Relaxed structures: Fm-3m SrO(100) on P42/nmc ZrO2(001)

5 cells of SrO(100) on 5 of ZrO2(001), with [03-1] along [120]; the film is strained by −1.2% and −1.2% in the plane and +0.9% along its normal. The learned potential PET-MAD placed the film on the substrate, for up to three pairs of terminations. DFT then relaxed up to 6 Å on each side of the interface, with the rest of the substrate held and the rest of the film rigid, and the same atoms of each slab alone.

The interface (105 O, 35 Sr and 35 Zr atoms), relaxed in r2SCAN+rVV10:
175
Lattice="3.5958 7.1917 0 -7.1917 3.5958 0 0 0 50.4" pbc="T T F"
O -5.412 3.603 7.297
O -1.817 3.603 7.297
O 1.779 3.603 7.297
O -1.817 7.199 7.297
O 1.779 7.199 7.297
Zr -1.815 1.804 8.245
Zr -5.41 5.4 8.245
Zr -1.815 5.4 8.245
Zr 1.781 5.4 8.245
Zr -1.815 8.995 8.245
O -3.612 1.808 9.182
O -0.016 1.808 9.182
O -3.612 5.404 9.182
O -0.016 5.404 9.182
O -3.612 9 9.182
O -5.41 3.605 9.914
O -1.815 3.605 9.914
O 1.781 3.605 9.914
O -1.815 7.201 9.914
O 1.781 7.201 9.914
Zr -3.615 3.597 10.884
Zr -0.019 3.597 10.884
Zr -3.615 7.193 10.884
Zr -0.019 7.193 10.884
Zr 3.577 7.193 10.884
O -0.006 1.799 11.889
O -3.602 5.395 11.889
O -0.006 5.395 11.889
O -3.602 8.991 11.889
O -0.006 8.991 11.889
O -5.395 3.596 12.494
O -1.799 3.596 12.494
O 1.796 3.596 12.494
O -1.8 7.192 12.494
O 1.796 7.192 12.494
Zr -1.798 1.798 13.504
Zr -5.394 5.394 13.504
Zr -1.798 5.394 13.504
Zr 1.798 5.394 13.504
Zr -1.798 8.99 13.504
O -3.596 1.798 14.545
O 0 1.798 14.545
O -3.596 5.394 14.545
O 0 5.394 14.545
O -3.596 8.99 14.545
O -5.394 3.596 15.063
O -1.798 3.596 15.063
O 1.798 3.596 15.063
O -1.798 7.192 15.063
O 1.798 7.192 15.063
Zr 0 0 16.104
Zr -3.596 3.596 16.104
Zr 0 3.596 16.104
Zr -3.596 7.192 16.104
Zr 0 7.192 16.104
O -3.596 1.798 17.145
O 0 1.798 17.145
O -3.596 5.394 17.145
O 0 5.394 17.145
O -3.596 8.99 17.145
O -5.394 3.596 17.664
O -1.798 3.596 17.664
O 1.798 3.596 17.664
O -1.798 7.192 17.664
O 1.798 7.192 17.664
Zr -1.798 1.798 18.705
Zr -5.394 5.394 18.705
Zr -1.798 5.394 18.705
Zr 1.798 5.394 18.705
Zr -1.798 8.99 18.705
O -3.591 1.815 19.715
O 0.001 1.799 19.727
O -3.599 5.39 19.716
O 0.005 5.409 19.717
O -3.602 8.991 19.716
O -5.388 3.591 20.267
O -1.802 3.613 20.273
O -1.8 7.203 20.269
O 1.781 3.625 20.415
O 1.806 7.181 20.417
Zr -7.13 3.586 21.321
Zr -3.596 3.611 21.311
Zr -0.061 3.637 21.337
Zr -0.039 7.132 21.328
Zr -3.562 7.282 21.324
O -0.028 1.807 22.349
O -0.176 5.384 22.28
O -3.708 5.471 22.282
O 0.075 8.943 22.285
O -3.475 9.031 22.281
O -5.347 3.616 22.9
O -1.891 3.603 22.908
O -1.821 7.207 22.942
O 1.745 3.74 23.438
O 1.766 7.069 23.464
Zr -1.767 1.808 23.931
Zr -5.478 5.407 23.924
Zr -1.985 5.396 23.861
Zr -1.663 9.017 23.859
Zr 1.77 5.399 24.665
O -3.494 2.037 24.931
O -3.755 5.198 24.929
O -0.023 1.805 25.007
O -0.401 5.46 24.978
O -3.249 8.939 24.974
O 1.773 5.389 26.636
Sr -3.618 3.593 27.33
Sr -1.443 0.837 27.516
Sr -0.817 5.754 27.491
Sr -5.793 6.346 27.513
Sr -2.824 8.622 27.487
O -1.127 3.239 27.686
O -6.111 3.944 27.686
O -3.263 6.161 27.721
O -0.377 8.214 27.719
O 1.411 2.921 30.063
Sr -1.13 3.243 30.133
Sr -6.106 3.942 30.133
O -0.685 5.734 30.131
Sr -3.253 6.095 30.131
O 2.139 7.86 30.064
Sr -0.389 8.282 30.13
O -2.956 8.643 30.13
O -3.619 3.592 30.179
Sr 1.775 5.39 30.255
Sr 1.416 2.874 32.735
O -1.101 3.233 32.735
Sr -3.618 3.593 32.735
O -6.135 3.953 32.735
O 1.776 5.391 32.735
Sr -0.741 5.75 32.735
O -3.259 6.11 32.735
Sr 2.135 7.908 32.735
O -0.382 8.268 32.735
Sr -2.899 8.627 32.735
O 1.416 2.874 35.332
Sr -1.101 3.233 35.332
O -3.618 3.593 35.332
Sr -6.135 3.953 35.332
Sr 1.776 5.391 35.332
O -0.741 5.75 35.332
Sr -3.259 6.11 35.332
O 2.135 7.908 35.332
Sr -0.382 8.268 35.332
O -2.899 8.627 35.332
Sr 1.416 2.874 37.929
O -1.101 3.233 37.929
Sr -3.618 3.593 37.929
O -6.135 3.953 37.929
O 1.776 5.391 37.929
Sr -0.741 5.75 37.929
O -3.259 6.11 37.929
Sr 2.135 7.908 37.929
O -0.382 8.268 37.929
Sr -2.899 8.627 37.929
O 1.414 2.873 40.522
Sr -1.101 3.233 40.526
O -3.62 3.592 40.522
Sr -6.135 3.952 40.526
Sr 1.775 5.39 40.526
O -0.743 5.749 40.522
Sr -3.259 6.109 40.526
O 2.133 7.907 40.522
Sr -0.382 8.267 40.526
O -2.901 8.626 40.522
O -1.103 3.227 43.02
O -6.137 3.946 43.02
O 1.774 5.384 43.02
O -3.26 6.104 43.02
O -0.383 8.261 43.02
Sr 1.415 2.871 43.097
Sr -3.619 3.59 43.097
Sr -0.743 5.747 43.097
Sr 2.134 7.905 43.097
Sr -2.9 8.624 43.097

The strained slab of Fm-3m SrO(100) alone (35 O and 35 Sr atoms), relaxed in r2SCAN+rVV10:
70
Lattice="3.5958 7.1917 0 -7.1917 3.5958 0 0 0 28.8" pbc="T T F"
Sr 1.415 2.872 6.653
O -1.102 3.23 6.715
Sr -3.619 3.591 6.653
O -6.136 3.949 6.715
O 1.775 5.388 6.715
Sr -0.742 5.748 6.653
O -3.259 6.107 6.715
Sr 2.135 7.906 6.653
O -0.382 8.264 6.715
Sr -2.9 8.625 6.653
O 1.415 2.872 9.191
Sr -1.102 3.232 9.218
O -3.619 3.591 9.191
Sr -6.136 3.951 9.218
Sr 1.775 5.389 9.218
O -0.742 5.749 9.191
Sr -3.259 6.109 9.218
O 2.135 7.907 9.191
Sr -0.382 8.266 9.218
O -2.899 8.626 9.191
Sr 1.416 2.874 11.803
O -1.101 3.233 11.803
Sr -3.618 3.593 11.803
O -6.135 3.952 11.803
O 1.776 5.391 11.803
Sr -0.741 5.75 11.803
O -3.258 6.11 11.803
Sr 2.135 7.908 11.803
O -0.382 8.267 11.803
Sr -2.899 8.627 11.803
O 1.416 2.874 14.4
Sr -1.101 3.233 14.4
O -3.618 3.593 14.4
Sr -6.135 3.952 14.4
Sr 1.776 5.391 14.4
O -0.741 5.75 14.4
Sr -3.258 6.11 14.4
O 2.135 7.908 14.4
Sr -0.382 8.267 14.4
O -2.899 8.627 14.4
Sr 1.416 2.874 16.997
O -1.101 3.233 16.997
Sr -3.618 3.593 16.997
O -6.135 3.952 16.997
O 1.776 5.391 16.997
Sr -0.741 5.75 16.997
O -3.258 6.11 16.997
Sr 2.135 7.908 16.997
O -0.382 8.267 16.997
Sr -2.899 8.627 16.997
O 1.414 2.872 19.59
Sr -1.101 3.233 19.594
O -3.62 3.592 19.59
Sr -6.135 3.952 19.594
Sr 1.776 5.39 19.594
O -0.743 5.749 19.59
Sr -3.258 6.109 19.594
O 2.134 7.907 19.59
Sr -0.382 8.267 19.594
O -2.901 8.626 19.59
O -1.102 3.227 22.088
O -6.136 3.946 22.088
O 1.774 5.384 22.088
O -3.26 6.103 22.088
O -0.383 8.261 22.088
Sr 1.415 2.87 22.165
Sr -3.619 3.59 22.165
Sr -0.742 5.747 22.165
Sr 2.134 7.905 22.165
Sr -2.9 8.624 22.165
